Relaxed point defects in LuBi3O6 (R-3)

Each is one defect in a periodic cell, named by the atoms that it adds and removes. Nearby atoms may have rearranged, and its site needn't be the most stable one. Unless it was free, the lattice is the bulk crystal's, which may come from another functional.

One interstitial N atom (Bi18Lu6NO36, charge +3), loosely relaxed in r2SCAN:
61
Lattice="5.1676 -8.9506 0 -5.1676 -8.9506 0 0 0 -10.9526" pbc="T T T"
O 1.67 -12.139 -10.359
O -1.464 -13.106 -10.284
O -0.643 -9.865 -9.995
O 3.222 -8.857 -9.936
O -3.912 -7.348 -9.933
O -4.232 -10.387 -9.729
Bi 1.706 -3.92 -9.571
Bi 0.767 -8.269 -9.533
Bi -2.602 -5.73 -9.539
Bi 3.188 -10.89 -9.298
Lu -0.12 -11.868 -9.082
O -0.856 -6.826 -8.85
Bi -1.037 -15.429 -8.675
Bi -2.68 -9.398 -8.673
O 2.053 -5.789 -8.284
O -2.096 -11.463 -8.052
O 0.134 -13.739 -7.957
O 1.453 -10.583 -8.043
O -0.49 -3.626 -7.712
Lu 0.191 -5.991 -7.104
N -0.01 -2.632 -7.067
O -0.785 -1.608 -7.045
O -0.541 -16.177 -6.722
O -3.268 -9.464 -6.496
O 0.529 -7.8 -5.999
Bi 0.828 -14.404 -5.924
Bi -2.668 -11.472 -5.824
Bi 1.48 -10.028 -5.837
O -1.571 -5.809 -5.758
O 1.104 -4.717 -5.529
Lu -5.116 -8.905 -5.373
O 1.723 -12.228 -5.053
O -0.608 -10.401 -5.141
Bi -1.466 -8.03 -5.013
O -0.947 -13.669 -4.865
Bi 2.565 -6.224 -4.925
Bi -1.104 -3.888 -4.844
O 3.258 -9.041 -4.377
O -4.056 -7.335 -4.369
O 0.84 -1.766 -4.326
Lu -0.023 -12.027 -3.648
O -0.936 -7.766 -2.934
O 1.958 -6.162 -2.901
O -0.987 -4.492 -2.889
O -1.871 -11.897 -2.445
O 0.971 -10.509 -2.37
O 0.778 -13.588 -2.294
Bi 2.751 -8.816 -2.298
Bi -3.74 -6.944 -2.29
Bi 1.033 -2.241 -2.26
Lu 0.014 -6.056 -1.767
O -0.588 -16.358 -1.66
O -3.486 -9.229 -1.619
Bi -1.751 -13.926 -1.477
Bi 2.482 -12.482 -1.474
Bi -0.83 -9.525 -1.464
O 4.122 -10.31 -1.43
O 0.499 -7.903 -0.64
O 1.369 -4.757 -0.63
O -1.87 -5.48 -0.549
Lu -5.117 -8.867 -0.076

One interstitial N atom (Bi18Lu6NO36, charge -2, atomic moments summing to 0.7 μB), loosely relaxed in r2SCAN:
61
Lattice="5.1676 -8.9506 0 -5.1676 -8.9506 0 0 0 -10.9526" pbc="T T T"
O -1.319 -13.205 -10.343
O 1.762 -12.469 -10.31
O -0.473 -10.08 -10.31
Bi -2.518 -5.498 -9.632
O 0.763 -1.613 -9.65
Bi 0.822 -8.442 -9.456
O -4.035 -7.661 -9.46
Bi 1.744 -4.041 -9.541
O 3.645 -8.748 -9.416
Lu -0.023 -11.92 -9.065
O -0.708 -4.567 -8.954
Bi -0.885 -15.695 -8.69
Bi -2.668 -9.322 -8.714
Bi -1.172 -2.065 -8.564
O -0.901 -7.484 -8.519
O 1.919 -6.037 -8.473
O -2.004 -11.635 -8.096
O 0.598 -13.664 -7.913
O 0.871 -10.262 -7.909
Lu 0.054 -5.87 -7.287
N 0.259 -2.97 -7.059
O -3.376 -9.414 -6.68
O -0.527 -16.114 -6.645
O 3.696 -10.166 -6.572
Bi -2.904 -11.603 -6.036
Bi 0.878 -14.219 -5.871
Bi 1.465 -9.902 -5.881
O 0.652 -7.524 -5.87
O -1.661 -5.578 -5.949
O 1.098 -4.748 -5.545
Lu 5.145 -8.93 -5.421
O 1.505 -12.094 -5.231
Bi -1.5 -7.929 -5.113
Bi -0.954 -3.587 -5.105
Bi 2.496 -6.35 -4.991
O -1.017 -13.507 -4.928
O -0.661 -10.049 -4.825
O -3.843 -7.647 -4.292
O 0.666 -1.836 -4.343
O 3.378 -8.622 -4.164
Lu -0.144 -11.867 -3.732
O -1.231 -7.373 -3.046
O 1.914 -6.398 -2.92
O -0.435 -4.079 -2.902
O -1.861 -11.843 -2.355
O 0.691 -13.396 -2.288
Bi -3.554 -7.02 -2.272
Bi 0.854 -2.409 -2.257
O 1.049 -10.558 -2.246
Bi 2.787 -8.566 -2.159
Lu 0.011 -5.951 -1.831
Bi -1.612 -13.837 -1.46
O -0.588 -16.327 -1.426
Bi 2.377 -12.319 -1.439
O 4.167 -10.26 -1.422
Bi -0.814 -9.49 -1.445
O -3.292 -8.978 -1.292
O -1.902 -5.526 -0.747
O 1.393 -4.611 -0.726
O 0.334 -7.78 -0.627
Lu -5.092 -8.932 -0.012

One interstitial N atom (Bi18Lu6NO36, atomic moments summing to 0.8 μB), loosely relaxed in r2SCAN:
61
Lattice="5.1676 -8.9506 0 -5.1676 -8.9506 0 0 0 -10.9526" pbc="T T T"
O 2.971 -8.536 -10.467
O -1.366 -13.304 -10.215
O 1.876 -12.402 -10.228
O -0.558 -10.057 -10.133
O 0.956 -16.198 -9.853
O -4.257 -10.515 -9.736
Bi -2.511 -5.597 -9.495
Bi 1.693 -4.068 -9.544
Bi 0.771 -8.236 -9.439
N 3.585 -8.725 -9.257
Lu 0.037 -11.949 -9.109
Bi -0.791 -15.463 -8.673
Bi -2.631 -9.516 -8.71
O 1.661 -6.1 -8.66
Bi 3.557 -11.066 -8.63
O -1.04 -7.236 -8.615
O -0.872 -4.233 -8.33
O -1.857 -11.468 -7.986
O 0.503 -13.79 -7.945
O 1.482 -10.855 -7.876
Lu -0.003 -5.886 -7.217
O -0.277 -16.127 -6.666
O 3.897 -10.4 -6.591
O -3.35 -9.586 -6.637
Bi 0.886 -14.407 -5.82
Bi -2.479 -11.461 -5.808
Bi 1.772 -10.05 -5.835
O 0.64 -7.512 -5.779
O 1.161 -4.644 -5.76
O -1.617 -5.726 -5.646
Lu -5.104 -8.999 -5.427
O -0.702 -10.363 -4.983
Bi -1.372 -7.953 -5.01
Bi 2.464 -6.246 -5.015
Bi -0.944 -3.73 -4.958
O -0.916 -13.49 -4.91
O 1.888 -12.027 -4.862
O 3.326 -8.844 -4.311
O -3.978 -7.421 -4.329
O 0.889 -1.756 -4.256
Lu 0.047 -11.94 -3.59
O -0.994 -7.598 -2.96
O 1.934 -6.104 -2.973
O -0.757 -4.222 -2.913
O -1.767 -11.88 -2.299
Bi 2.804 -8.71 -2.261
Bi -3.68 -7.005 -2.268
O 0.812 -13.552 -2.238
O 1.008 -10.468 -2.214
Bi 1.018 -2.228 -2.196
Lu 0.011 -5.971 -1.818
O -0.552 -16.363 -1.675
O 4.161 -10.269 -1.516
O -3.45 -9.186 -1.486
Bi -1.664 -13.912 -1.437
Bi 2.536 -12.431 -1.372
Bi -0.81 -9.5 -1.353
O -1.773 -5.435 -0.582
O 1.391 -4.697 -0.633
O 0.283 -7.736 -0.511
Lu 0.013 -17.858 -0.01

One interstitial N atom (Bi18Lu6NO36, charge +2, atomic moments summing to 0.8 μB), loosely relaxed in r2SCAN:
61
Lattice="5.1676 -8.9506 0 -5.1676 -8.9506 0 0 0 -10.9526" pbc="T T T"
O -1.481 -13.073 -10.302
O 1.709 -12.263 -10.295
O -0.599 -9.866 -9.976
O -3.906 -7.343 -9.957
O -4.159 -10.406 -9.826
O 3.309 -8.876 -9.847
Bi 1.684 -3.862 -9.553
Bi 0.784 -8.266 -9.52
Bi -2.601 -5.725 -9.533
Bi 3.275 -10.913 -9.159
Lu -0.087 -11.89 -9.096
O -0.84 -6.866 -8.84
Bi -1.064 -15.408 -8.698
Bi -2.653 -9.413 -8.681
O 2.057 -5.764 -8.248
O -2.086 -11.465 -8.088
O 0.119 -13.743 -7.953
O 1.457 -10.59 -8.031
O -0.475 -3.743 -7.669
Lu 0.164 -5.936 -7.109
N 0.104 -2.665 -7.083
O -0.784 -1.636 -7.021
O -0.576 -16.172 -6.748
O -3.269 -9.448 -6.523
O 0.533 -7.775 -5.979
Bi 0.805 -14.442 -5.918
Bi -2.807 -11.519 -5.869
Bi 1.503 -10.034 -5.834
O -1.587 -5.837 -5.718
Lu -5.158 -8.938 -5.456
O 1.134 -4.72 -5.507
O -0.561 -10.364 -5.124
O 1.707 -12.237 -5.045
Bi -1.433 -8.075 -5.02
Bi 2.562 -6.252 -4.93
Bi -1.161 -3.866 -4.9
O -0.941 -13.693 -4.838
O 3.26 -9.021 -4.36
O -4.157 -7.339 -4.392
O 0.83 -1.745 -4.343
Lu -0.04 -12.014 -3.661
O -0.902 -7.774 -2.94
O 1.953 -6.177 -2.9
O -1.02 -4.475 -2.915
O -1.884 -11.875 -2.46
O 0.954 -10.497 -2.357
O 0.779 -13.558 -2.282
Bi 2.753 -8.795 -2.293
Bi -3.773 -6.942 -2.332
Bi 1.006 -2.212 -2.274
Lu 0.003 -6.028 -1.789
O -3.496 -9.199 -1.665
O -0.599 -16.337 -1.64
Bi -1.778 -13.887 -1.471
O 4.135 -10.275 -1.454
Bi -0.822 -9.497 -1.464
Bi 2.48 -12.489 -1.429
O 1.34 -4.709 -0.654
O 0.498 -7.872 -0.625
O -1.862 -5.493 -0.549
Lu -5.113 -8.86 -0.07

One interstitial C atom (Bi18CLu6O36, charge +2), loosely relaxed in r2SCAN:
61
Lattice="5.1676 -8.9506 0 -5.1676 -8.9506 0 0 0 -10.9526" pbc="T T T"
O -1.448 -13.126 -10.326
O 1.696 -12.224 -10.3
O -0.607 -9.878 -10.018
O 3.255 -8.88 -9.901
O -3.943 -7.323 -9.907
O -4.247 -10.374 -9.727
Bi 1.702 -3.896 -9.609
Bi 0.776 -8.273 -9.53
Bi -2.593 -5.729 -9.53
Bi 3.227 -10.904 -9.198
Lu -0.114 -11.878 -9.089
O -0.855 -6.869 -8.836
Bi -1.053 -15.405 -8.705
Bi -2.675 -9.402 -8.662
O 2.034 -5.758 -8.311
O -2.118 -11.476 -8.133
O 1.427 -10.563 -8.049
O 0.106 -13.737 -7.95
O -0.361 -3.688 -7.695
Lu 0.17 -5.942 -7.116
C 0.075 -2.648 -7.062
O -0.691 -1.603 -7.03
O -0.577 -16.172 -6.746
O -3.239 -9.392 -6.505
O 0.588 -7.777 -6.025
Bi 0.815 -14.447 -5.921
Bi -2.978 -11.588 -5.912
Bi 1.562 -9.956 -5.838
O -1.589 -5.815 -5.772
O 1.133 -4.758 -5.496
Lu -5.128 -8.901 -5.422
O 1.719 -12.251 -5.047
O -0.408 -10.243 -5.032
Bi -1.407 -8.121 -5.036
Bi 2.584 -6.277 -4.927
Bi -1.23 -3.892 -4.865
O -0.915 -13.727 -4.807
O -4.094 -7.333 -4.377
O 3.264 -8.961 -4.339
O 0.789 -1.735 -4.324
Lu -0.053 -11.995 -3.694
O -0.953 -7.787 -2.935
O 1.948 -6.24 -2.908
O -1.091 -4.538 -2.914
O -1.87 -11.856 -2.444
O 0.765 -13.558 -2.281
O 0.993 -10.563 -2.292
Bi 2.756 -8.774 -2.259
Bi -3.739 -6.932 -2.312
Bi 1.009 -2.214 -2.263
Lu -0.01 -6.058 -1.796
O -0.59 -16.336 -1.636
O -3.488 -9.213 -1.613
Bi -1.753 -13.899 -1.512
Bi -0.82 -9.538 -1.454
Bi 2.446 -12.462 -1.441
O 4.151 -10.283 -1.446
O 1.355 -4.722 -0.702
O 0.503 -7.887 -0.641
O -1.875 -5.523 -0.542
Lu 0.052 -17.806 -0.056

One interstitial C atom (Bi18CLu6O36, charge +4), loosely relaxed in r2SCAN:
61
Lattice="5.1676 -8.9506 0 -5.1676 -8.9506 0 0 0 -10.9526" pbc="T T T"
O -0.324 -10.117 -10.359
O -1.263 -13.439 -10.309
O 1.883 -12.437 -10.324
O 2.951 -9.097 -10.175
Bi 0.945 -8.5 -9.648
Bi -2.59 -5.66 -9.635
Bi 1.728 -4.095 -9.622
Bi 3.332 -11.135 -9.329
O -4.364 -7.944 -9.266
Lu -0.028 -11.962 -9.183
O -0.88 -4.582 -8.975
Bi -0.906 -15.477 -8.611
Bi -2.665 -9.174 -8.539
O 0.584 -1.878 -8.5
O -1.399 -7.339 -8.425
O 1.887 -5.838 -8.401
O 1.349 -10.532 -8.153
O 0.47 -13.882 -8.059
O -1.743 -11.57 -7.94
Lu -0.087 -5.923 -7.433
C 0.188 -2.313 -7.362
O 0.627 -3.447 -6.893
O -0.725 -1.635 -6.705
O -0.62 -15.961 -6.492
O -3.171 -9.343 -6.456
Bi 1.525 -9.947 -6.038
O 0.752 -7.592 -6.043
Bi 0.852 -14.31 -5.888
Bi -2.198 -11.507 -5.923
O -1.348 -5.653 -5.658
O -0.455 -10.373 -5.278
Lu -5.08 -8.886 -5.302
O -0.822 -13.247 -5.097
Bi 2.466 -6.572 -5.122
Bi -1.498 -7.756 -5.026
O 1.986 -11.964 -4.916
Bi -1.039 -3.506 -4.831
O 3.179 -8.469 -4.517
O -3.863 -7.321 -4.375
O 0.126 -1.571 -3.883
Lu 0.157 -11.889 -3.617
O 1.77 -6.671 -3.047
O -1.312 -7.436 -2.921
O -0.659 -4.166 -2.784
O 0.884 -10.072 -2.606
O 0.922 -13.568 -2.4
O -1.53 -11.628 -2.212
Bi 2.44 -8.573 -2.241
Bi -3.618 -6.948 -2.235
Bi 0.96 -2.322 -2.051
Lu 0.026 -6.044 -1.816
Bi -1.541 -13.946 -1.452
Bi 2.677 -12.504 -1.503
Bi -0.969 -9.568 -1.468
O -3.678 -9.209 -1.387
O -0.618 -16.075 -1.232
O 0.753 -7.909 -0.788
O -1.889 -5.532 -0.76
O 1.516 -4.921 -0.674
O -0.632 -2.033 -0.441
Lu 4.999 -8.823 -0.037

One interstitial C atom (Bi18CLu6O36), loosely relaxed in r2SCAN:
61
Lattice="5.1676 -8.9506 0 -5.1676 -8.9506 0 0 0 -10.9526" pbc="T T T"
O 1.605 -12.593 -10.41
O -0.68 -10.121 -10.303
O -1.384 -13.403 -10.189
O 0.941 -16.069 -9.818
Bi 0.795 -8.292 -9.593
Bi -2.669 -5.611 -9.638
Bi 1.7 -4.092 -9.621
O 3.522 -8.701 -9.491
O 0.631 -1.403 -9.464
Lu -0.029 -11.927 -9.105
O 1.507 -6.146 -8.928
Bi -2.642 -9.471 -8.764
O -1.082 -7.356 -8.832
Bi -0.951 -15.482 -8.686
Bi 3.665 -10.739 -8.678
O -1.961 -11.429 -8.065
O 0.467 -13.788 -7.98
O 1.202 -10.43 -8.023
O -0.112 -3.846 -7.763
Lu -0.116 -6.111 -7.308
O 3.853 -10.212 -6.662
O -0.596 -16.074 -6.6
O -3.238 -9.357 -6.629
C 0.54 -3.678 -6.549
O 1.367 -4.811 -6.278
O 0.545 -7.73 -6.121
Bi 0.932 -14.296 -5.872
Bi -2.805 -11.427 -5.942
Bi 1.457 -9.941 -5.92
O -1.638 -5.541 -5.821
Lu -5.138 -8.918 -5.461
O 1.193 -12.129 -5.438
Bi -1.521 -7.99 -5.042
Bi 2.685 -6.425 -5.01
Bi -1.135 -3.484 -4.954
O -0.952 -13.845 -4.662
O -0.553 -9.974 -4.67
O 3.412 -8.495 -4.264
O -3.847 -7.586 -4.302
O 0.713 -1.759 -4.306
Lu -0.182 -11.949 -3.73
O -0.191 -4.187 -3.096
O -1.283 -7.382 -2.975
O 2.036 -6.318 -2.883
O 0.778 -13.502 -2.387
O -1.941 -11.884 -2.406
Bi -3.535 -7.007 -2.265
Bi 0.915 -2.403 -2.262
O 0.97 -10.742 -2.169
Bi 2.765 -8.604 -2.225
Lu 0.023 -5.987 -1.862
O -0.739 -16.316 -1.471
Bi -1.649 -13.96 -1.514
Bi 2.34 -12.343 -1.466
Bi -0.876 -9.581 -1.459
O 4.14 -10.204 -1.423
O -3.325 -9.037 -1.272
O 0.442 -7.872 -0.733
O -1.88 -5.635 -0.672
O 1.36 -4.654 -0.728
Lu 0.04 -17.811 -0.049

One interstitial C atom (Bi18CLu6O36, charge +1, atomic moments summing to 0.7 μB), loosely relaxed in r2SCAN:
61
Lattice="5.1676 -8.9506 0 -5.1676 -8.9506 0 0 0 -10.9526" pbc="T T T"
Lu 5.106 -8.974 -10.839
O -1.313 -13.237 -10.413
O 1.758 -12.243 -10.399
O -0.334 -9.99 -10.163
O 3.162 -8.982 -9.784
Bi 1.72 -3.937 -9.681
Bi -2.491 -5.596 -9.636
Bi 1.06 -8.432 -9.477
O -4.142 -7.692 -9.428
Bi 3.398 -11.203 -9.223
Lu -0.095 -11.939 -9.097
O -1.14 -7.196 -8.976
Bi -2.39 -9.106 -8.867
O -0.802 -4.433 -8.856
Bi -0.866 -15.486 -8.635
O 1.954 -5.765 -8.564
O 0.541 -1.495 -8.64
O -2.041 -11.63 -8.188
O 1.061 -10.409 -7.965
O 0.327 -13.777 -7.946
Lu 0.064 -5.934 -7.44
C 0.449 -1.648 -7.365
O -0.649 -1.324 -6.792
O -0.763 -16.158 -6.592
O 0.557 -7.827 -6.4
O -2.969 -8.929 -6.346
Bi -2.887 -11.447 -6.14
O 0.909 -4.367 -6.089
Bi 1.403 -9.877 -5.962
Bi 1.011 -14.283 -5.85
O -1.568 -5.723 -5.926
O 1.494 -12.27 -5.191
Lu -4.952 -8.769 -5.248
Bi -1.442 -7.968 -5.085
Bi 2.746 -6.411 -5.112
Bi -0.935 -3.751 -5.089
O -0.487 -10.164 -5.024
O -0.888 -13.861 -4.714
O 0.704 -1.782 -4.348
O 3.551 -8.248 -4.221
O -3.761 -7.297 -4.218
Lu -0.153 -11.962 -3.731
O -0.435 -4.412 -3.16
O 1.841 -6.615 -2.977
O -1.418 -7.607 -2.584
O -2.002 -11.84 -2.52
O 0.852 -10.6 -2.271
Bi 1.039 -2.423 -2.312
O 0.764 -13.443 -2.246
Bi 2.643 -8.44 -2.194
Bi -3.511 -7.083 -2.141
Lu 0.009 -6.036 -1.8
O -3.959 -9.232 -1.664
Bi -1.584 -13.988 -1.479
Bi 2.44 -12.341 -1.507
Bi -0.795 -9.559 -1.337
O 4.189 -7.371 -1.086
O 0.718 -7.992 -0.751
O -1.856 -5.398 -0.728
O 1.486 -4.862 -0.745
O -0.74 -2.082 -0.155

One interstitial C atom (Bi18CLu6O36, charge +3, atomic moments summing to 0.6 μB), loosely relaxed in r2SCAN:
61
Lattice="5.1676 -8.9506 0 -5.1676 -8.9506 0 0 0 -10.9526" pbc="T T T"
O -0.297 -10.12 -10.378
O -1.233 -13.514 -10.311
O 1.824 -12.424 -10.337
O 2.943 -9.1 -10.239
Bi 0.966 -8.515 -9.664
Bi 1.796 -3.9 -9.7
Bi -2.726 -5.704 -9.61
Bi 3.316 -11.216 -9.307
O -4.331 -8.022 -9.299
Lu -0.056 -11.966 -9.187
O -1.232 -4.494 -8.713
Bi -1.036 -15.448 -8.638
Bi -2.65 -9.177 -8.568
O -1.411 -7.266 -8.516
O 0.563 -1.894 -8.469
O 1.993 -5.716 -8.334
O 0.388 -13.885 -8.054
O 1.311 -10.571 -8.125
O -1.784 -11.652 -7.943
Lu -0.065 -5.852 -7.49
C 0.185 -2.316 -7.324
O 0.643 -3.432 -6.857
O -0.726 -1.656 -6.667
O -0.599 -15.975 -6.487
O -3.161 -9.402 -6.434
O 0.742 -7.573 -6.065
Bi 1.537 -9.948 -6.046
Bi 0.839 -14.352 -5.916
Bi -2.217 -11.509 -5.924
O -1.294 -5.677 -5.671
O -0.442 -10.403 -5.318
Lu -5.059 -8.901 -5.283
O -0.794 -13.292 -5.056
Bi 2.487 -6.572 -5.14
Bi -1.436 -7.749 -5.039
O 2.027 -11.901 -4.876
Bi -1.024 -3.513 -4.825
O 3.203 -8.465 -4.514
O -3.874 -7.327 -4.351
O 0.148 -1.612 -3.898
Lu 0.178 -11.894 -3.627
O 1.777 -6.674 -3.057
O -1.302 -7.415 -2.922
O -0.661 -4.179 -2.781
O 0.828 -10.021 -2.645
O 0.975 -13.557 -2.409
O -1.536 -11.572 -2.28
Bi 2.428 -8.577 -2.246
Bi -3.601 -6.962 -2.238
Bi 1.021 -2.347 -2.053
Lu 0.047 -6.029 -1.791
Bi -1.507 -13.986 -1.465
Bi 2.72 -12.506 -1.485
Bi -0.989 -9.559 -1.476
O -3.743 -9.192 -1.489
O -0.633 -16.086 -1.228
O 0.759 -7.891 -0.782
O -1.808 -5.478 -0.669
O 1.573 -4.879 -0.739
O -0.565 -2.105 -0.382
Lu 4.996 -8.873 -0.03

One interstitial B atom (BBi18Lu6O36, charge +3), loosely relaxed in r2SCAN:
61
Lattice="5.1676 -8.9506 0 -5.1676 -8.9506 0 0 0 -10.9526" pbc="T T T"
Lu -0.018 -0.068 -10.92
O 1.802 -12.338 -10.378
O -0.612 -10.109 -10.275
O -1.305 -13.51 -10.204
O 3.157 -8.976 -9.866
Bi 1.032 -8.264 -9.584
Bi -2.447 -5.572 -9.592
Bi 1.575 -4.15 -9.584
O -4.106 -7.609 -9.532
Lu -0.077 -11.974 -9.16
Bi 3.276 -11.03 -8.995
O 0.5 -1.346 -9.008
Bi -2.446 -9.163 -8.879
O 1.679 -6.17 -8.774
O -0.682 -4.457 -8.833
Bi -0.743 -15.522 -8.641
O -1.194 -7.343 -8.586
O 0.501 -13.824 -7.985
O 1.312 -10.692 -7.984
O -1.827 -11.512 -7.921
B 0.359 -1.054 -7.666
Lu -0.027 -5.927 -7.283
O 4.323 -10.174 -7.025
O -3.762 -9.475 -6.957
O -0.584 -15.975 -6.509
O 1.09 -4.437 -6.039
Bi 0.876 -14.255 -5.856
Bi -2.39 -11.682 -5.888
Bi 1.457 -10.054 -5.888
O 0.634 -7.515 -5.826
O -1.656 -5.735 -5.785
Lu -0.063 -17.786 -5.243
O -1.018 -13.25 -5.116
O 1.778 -12.094 -5.051
O -0.527 -10.343 -5.064
Bi -1.563 -7.81 -5.027
Bi 2.436 -6.468 -5.044
Bi -0.82 -3.594 -5.044
O 3.163 -8.5 -4.356
O -3.874 -7.461 -4.27
O 0.31 -1.724 -4.174
Lu 0.081 -11.979 -3.609
O -1.267 -7.378 -2.998
O -0.443 -4.223 -3.046
O 1.926 -6.504 -2.911
O 0.731 -13.693 -2.338
O 1.105 -10.616 -2.202
Bi 2.625 -8.491 -2.19
Bi -3.589 -7.025 -2.156
Bi 0.914 -2.434 -2.187
O -1.556 -11.797 -2.102
Lu 0.015 -6.007 -1.828
Bi 2.516 -12.356 -1.472
O -0.638 -16.461 -1.424
Bi -1.53 -13.917 -1.382
Bi -0.889 -9.714 -1.423
O -3.385 -9.309 -1.186
O -0.822 -1.85 -0.967
O 0.746 -7.817 -0.692
O -1.837 -5.608 -0.69
O 1.363 -4.623 -0.702

One interstitial B atom (BBi18Lu6O36, charge +1), loosely relaxed in r2SCAN:
61
Lattice="5.1676 -8.9506 0 -5.1676 -8.9506 0 0 0 -10.9526" pbc="T T T"
O -1.424 -13.179 -10.31
O 1.704 -12.378 -10.275
O -0.555 -9.918 -10.121
O -3.981 -7.275 -9.893
O 3.306 -8.806 -9.843
O -4.316 -10.334 -9.668
Bi 0.779 -8.29 -9.552
Bi 1.711 -3.885 -9.586
Bi -2.584 -5.7 -9.53
Lu -0.081 -11.891 -9.114
Bi 3.293 -10.847 -9.131
O -0.861 -6.935 -8.831
Bi -1.048 -15.382 -8.715
Bi -2.679 -9.399 -8.661
O 2.022 -5.721 -8.303
O -2.08 -11.452 -8.178
O 1.404 -10.515 -8.101
O 0.122 -13.719 -7.922
O -0.41 -3.795 -7.803
Lu 0.139 -5.917 -7.145
B -0.009 -2.675 -7.13
O -0.817 -1.56 -7.063
O -0.592 -16.156 -6.746
O -3.245 -9.334 -6.548
O 0.606 -7.773 -6.042
Bi 0.819 -14.47 -5.907
Bi -3.072 -11.611 -5.947
Bi 1.593 -9.941 -5.842
O -1.588 -5.835 -5.732
Lu -5.16 -8.941 -5.489
O 1.116 -4.802 -5.46
O 1.722 -12.254 -5.038
Bi -1.389 -8.124 -5.046
O -0.315 -10.17 -4.902
Bi 2.58 -6.296 -4.928
Bi -1.214 -3.882 -4.888
O -0.893 -13.771 -4.765
O 3.241 -8.971 -4.353
O -4.127 -7.382 -4.388
O 0.75 -1.72 -4.301
Lu -0.06 -12.003 -3.699
O -1 -7.714 -2.954
O 1.958 -6.283 -2.898
O -0.988 -4.428 -2.901
O -1.849 -11.855 -2.394
O 0.786 -13.562 -2.285
Bi 2.759 -8.764 -2.258
Bi -3.73 -6.958 -2.341
Bi 0.986 -2.211 -2.252
O 1.012 -10.607 -2.231
Lu -0.01 -6.042 -1.807
O -0.598 -16.341 -1.651
O -3.486 -9.207 -1.586
Bi -1.74 -13.902 -1.497
Bi -0.807 -9.543 -1.472
Bi 2.437 -12.459 -1.407
O 4.163 -10.263 -1.428
O 0.523 -7.886 -0.675
O 1.368 -4.745 -0.686
O -1.859 -5.557 -0.549
Lu 0.056 -17.771 -0.045

One interstitial B atom (BBi18Lu6O36, charge +2, atomic moments summing to 0.7 μB), loosely relaxed in r2SCAN:
61
Lattice="5.1676 -8.9506 0 -5.1676 -8.9506 0 0 0 -10.9526" pbc="T T T"
Lu -5.117 -9.004 -10.878
O 1.797 -12.422 -10.359
O -1.31 -13.513 -10.236
O -0.475 -10.142 -10.117
O 3.283 -8.649 -9.873
O 0.883 -16.216 -9.805
Bi 1.153 -8.171 -9.573
Bi -2.563 -5.665 -9.572
Bi 1.579 -4.04 -9.628
Lu 0.002 -12.075 -9.099
Bi 3.365 -11.131 -9.061
O 0.505 -1.299 -9.007
O -1.089 -7.217 -8.76
O 1.581 -6.048 -8.841
Bi -0.842 -15.477 -8.723
O -0.774 -4.213 -8.681
Bi -2.031 -9.292 -8.639
O 0.582 -13.902 -7.966
O -1.887 -11.807 -7.946
O 1.453 -10.989 -7.882
B 0.365 -1.066 -7.656
Lu -0.077 -5.806 -7.31
O 4.297 -10.236 -7.047
O -3.783 -9.57 -6.854
O -0.477 -16.009 -6.521
O 1.211 -4.528 -5.999
Bi -2.42 -11.787 -5.907
Bi 1.495 -10.015 -5.927
O 0.599 -7.436 -5.876
O -1.761 -5.829 -5.866
Bi 0.833 -14.388 -5.841
Lu 5.06 -8.879 -5.261
O -0.48 -10.403 -5.151
O -1.004 -13.254 -5.051
Bi -1.51 -7.87 -5.05
Bi 2.397 -6.439 -5.075
Bi -0.986 -3.553 -4.988
O 1.996 -11.858 -4.775
O 3.087 -8.546 -4.398
O -3.906 -7.504 -4.3
O 0.049 -1.748 -4.104
Lu 0.115 -11.901 -3.587
O -1.181 -7.5 -3
O 1.876 -6.505 -2.954
O -0.68 -4.263 -3.014
O 0.727 -13.636 -2.31
O 0.958 -10.396 -2.225
Bi 2.605 -8.495 -2.238
Bi -3.657 -7.11 -2.207
Bi 0.893 -2.406 -2.176
O -1.539 -11.755 -2.058
Lu -0.006 -6.01 -1.839
O -0.608 -16.506 -1.564
Bi 2.573 -12.484 -1.451
O -3.548 -9.313 -1.482
Bi -1.516 -13.879 -1.42
Bi -0.864 -9.65 -1.31
O 1.376 -4.611 -0.756
O -0.735 -1.969 -0.79
O 0.721 -7.788 -0.653
O -1.835 -5.516 -0.682

One interstitial Cl atom (Bi18ClLu6O36, charge -1), loosely relaxed in r2SCAN:
61
Lattice="5.1676 -8.9506 0 -5.1676 -8.9506 0 0 0 -10.9526" pbc="T T T"
O 0.82 -2.01 -10.451
O -1.232 -13.363 -10.312
O 1.89 -12.374 -10.25
O -0.775 -10.101 -10.213
O 3.495 -8.875 -9.696
O -4.209 -7.487 -9.712
Bi 1.457 -3.993 -9.693
Bi -2.515 -5.442 -9.633
Bi 0.924 -8.291 -9.523
Lu -0.038 -11.911 -9.145
O -0.609 -4.659 -8.964
Bi -0.79 -15.52 -8.751
Bi 3.379 -10.761 -8.686
O 1.665 -6.375 -8.724
Bi -2.44 -9.356 -8.58
O -0.953 -7.729 -8.375
O 0.479 -13.747 -8.017
O 1.324 -10.558 -7.988
O -1.531 -11.163 -7.741
Cl 0.591 -2.351 -7.416
Lu 0.034 -6.018 -7.303
O 3.574 -9.716 -6.776
O -0.258 -16.044 -6.696
O -2.986 -9.173 -6.393
O -1.692 -5.62 -5.952
Bi 0.862 -14.284 -5.902
Bi 1.658 -9.852 -5.824
O 0.769 -7.578 -5.84
O 1.057 -4.776 -5.752
Bi -2.428 -11.37 -5.709
Lu -5.096 -8.941 -5.49
Bi -0.956 -3.704 -5.051
O -0.93 -13.276 -5.007
Bi -1.52 -7.915 -5.022
Bi 2.446 -6.29 -5.045
O 1.874 -11.989 -4.864
O -0.855 -10.173 -4.665
O -3.92 -7.398 -4.354
O 3.301 -8.725 -4.314
O 0.746 -1.739 -4.318
Lu 0.061 -11.885 -3.599
O 1.804 -6.349 -3.038
O -0.78 -4.259 -3.028
O -1.33 -7.487 -2.886
Bi 2.786 -8.62 -2.254
Bi -3.63 -7.026 -2.267
O 0.735 -13.485 -2.211
O -1.741 -11.818 -2.216
Bi 0.942 -2.264 -2.209
O 1.035 -10.534 -2.103
Lu -0.037 -5.997 -1.868
O 4.114 -10.269 -1.607
O -3.444 -9.181 -1.612
O -0.61 -16.412 -1.544
Bi 2.498 -12.338 -1.46
Bi -1.581 -13.861 -1.422
Bi -0.887 -9.556 -1.384
O -1.892 -5.476 -0.706
O 1.351 -4.71 -0.739
O 0.307 -7.752 -0.573
Lu -5.077 -9.034 -0.05
